Relaxed structures: amorphous In75W20Sn5 oxide

A learned potential made each cell by melting and quenching, and DFT then relaxed it at 0 K.

A cell of the glass, with its volume free (In26O62SnW7), relaxed in r2SCAN+rVV10:
96
Lattice="10.961 0 0 0 10.961 0 0 0 10.961" pbc="T T T"
O 6.103 6.022 0.128
O 5.761 10.91 0.063
O 3.121 0.609 0.273
In 5.192 8.836 0.447
O 5.588 2.407 0.61
O 0.562 10.795 0.616
In 7.404 1.152 0.82
In 9.755 3.974 0.817
In 7.753 6.941 1.067
O 2.514 3.595 1.317
O 3.239 8.985 1.335
In 1.59 1.614 1.378
In 9.985 9.632 1.424
O 8.67 2.477 1.782
O 8.669 5.332 1.965
O 6.088 7.914 2.132
O 3.645 5.901 2.308
O 8.464 10.782 2.342
O 0.249 4.286 2.518
O 8.94 8.075 2.467
W 2.105 4.867 2.652
O 1.101 6.552 2.824
O 5.825 10.883 2.79
In 2.186 8.301 2.886
O 3.168 1.259 3.006
O 0.465 1.559 3.081
O 0.413 9.499 3.108
In 9.432 1.451 3.388
In 7.26 9.251 3.378
O 5.71 2.751 3.456
In 9.998 5.849 3.462
W 4.88 1.196 3.598
In 5.102 6.63 3.673
O 2.575 4.155 4.129
In 1.569 0.391 4.315
O 2.767 9.685 4.445
O 3.248 7.264 4.617
O 6.053 8.148 4.727
O 8.026 1.729 4.825
In 10.267 9.024 4.807
In 7.133 3.644 4.9
O 8.696 4.968 4.935
O 5.655 5.171 5.039
O 10.356 7.04 5.156
O 8.309 9.58 5.165
O 4.83 0.734 5.302
O 10.565 0.168 5.38
O 0.495 3.731 5.703
W 2.806 8.395 5.999
O 1.988 1.211 6.233
In 8.521 0.365 6.353
O 1.104 9.136 6.356
In 9.137 6.18 6.597
O 6.211 2.993 6.735
In 6.24 8.488 6.702
O 3.265 3.52 6.837
O 4.148 9.218 6.789
W 1.475 3.083 6.958
In 4.921 4.748 6.966
O 2.532 7.008 7.138
In 5.448 1.064 7.248
Sn 0.644 10.937 7.217
O 6.836 10.417 7.461
O 8.524 2.068 7.654
O 7.935 7.703 7.689
O 8.066 4.84 7.811
O 5.248 6.742 7.79
O 9.717 10.438 7.899
O 0.293 1.864 7.965
O 10.552 6.675 8.124
O 1.143 4.254 8.297
W 7.508 3.205 8.583
O 4.093 0.532 8.676
O 5.9 4.38 8.941
In 3.392 7.062 9.028
O 1.261 10.631 9.042
O 6.268 1.84 9.136
In 6.93 6.391 9.142
In 8.254 9.535 9.141
O 3.988 8.862 9.72
In 10.599 0.899 9.829
W 10.617 6.909 9.866
O 3.662 2.855 9.95
O 1.385 7.656 9.982
O 8.391 3.342 10.138
In 1.817 4.06 10.223
O 3.329 5.465 10.239
O 8.853 6.279 10.226
W 4.539 1.247 10.28
O 7.033 8.367 10.361
O 8.759 0.172 10.482
O 9.956 8.572 10.47
In 2.162 9.617 10.58
O 0.218 5.408 10.831
O 0.336 2.606 10.891
In 4.972 4.35 10.923

A cell of the glass, with its volume free (In28O67Sn2W7), relaxed in r2SCAN+rVV10:
104
Lattice="11.0955 0 0 0 11.0955 0 0 0 11.0955" pbc="T T T"
O 9.386 9.697 0.165
In 5.627 4.146 0.275
O 7.236 5.529 0.446
O 6.861 10.624 0.431
O 8.928 1.629 0.506
O 2 7.248 0.452
In 11.029 8.408 0.645
O 9.566 6.866 0.726
O 3.748 3.706 1.084
Sn 7.04 1.398 1.216
In 3.541 0.194 1.743
In 10.407 2.616 1.665
O 1.247 3.344 1.684
O 9.333 4.359 1.821
W 8.508 5.939 1.779
O 4.607 7.404 1.797
In 7.988 9.621 1.833
O 7.36 7.671 1.935
O 6.763 3.234 1.993
O 10.727 0.382 2.192
O 5.418 0.785 2.309
O 0.611 8.109 2.537
O 2.612 5.531 2.799
In 2.639 7.658 2.794
O 8.074 0.548 3.02
W 2.65 3.749 2.96
O 6.647 5.664 3.021
O 2.636 1.569 3.106
O 2.956 9.771 3.081
W 5.914 7.496 3.239
O 6.104 9.313 3.301
O 9.258 6.53 3.43
O 9.131 9.543 3.564
W 9.898 0.274 3.77
O 10.252 2.165 3.826
O 4.352 3.561 3.751
Sn 6.457 3.791 3.88
In 6.122 0.159 4.174
In 10.537 8.129 4.203
O 4.384 7.214 4.258
O 1.594 3.753 4.408
In 2.316 0.033 4.561
O 0.114 10.327 4.624
O 8.226 4.012 4.82
O 6.443 2.063 4.902
O 6.894 7.348 4.907
O 1.321 7.449 5.071
O 4.299 0.411 5.442
In 8.614 5.922 5.374
O 9.435 0.806 5.792
In 4.535 2.547 5.757
In 9.874 3.024 5.759
O 5.641 4.512 5.777
O 10.497 5.078 5.979
O 9.462 7.772 6.018
O 6.922 10.469 6.02
O 1.404 0.76 6.248
In 5.216 6.504 6.234
O 3.028 9.294 6.25
In 1.435 4.732 6.357
In 7.551 8.542 6.603
O 2.97 3.413 6.67
O 3.182 6.499 6.676
W 1.99 7.925 6.675
In 4.88 10.217 7.064
In 10.873 10.864 7.086
O 7.324 6.068 7.191
O 0.42 8.846 7.22
In 7.68 0.955 7.285
O 5.554 8.282 7.257
O 5.799 2.154 7.523
O 0.306 3.104 7.48
In 6.766 4.029 7.583
O 8.588 2.903 7.659
In 2.047 1.916 7.825
O 1.153 6.42 7.886
In 10.206 7.193 8.033
O 3.514 0.047 8.477
O 8.47 8.272 8.507
O 9.247 0.015 8.571
O 6.299 10.917 8.63
O 0.976 0.28 8.917
O 2.411 8.721 8.943
In 10.172 3.653 9.065
O 9.363 5.513 9.06
O 3.311 2.792 9.223
In 4.926 1.438 9.337
O 6.026 4.815 9.352
In 7.455 6.373 9.451
O 3.62 6.464 9.668
O 0.183 7.577 9.839
In 7.674 9.765 9.774
W 1.805 6.548 9.884
W 2.401 10.31 9.864
O 1.27 4.863 10.112
O 6.527 8.039 10.242
In 10.332 0.401 10.443
O 0.033 2.426 10.494
O 6.152 2.224 10.711
In 2.186 2.984 10.922
In 4.657 7.833 10.873
O 2.887 0.868 10.973
O 0.963 10.124 11.02
O 3.722 9.668 11.06
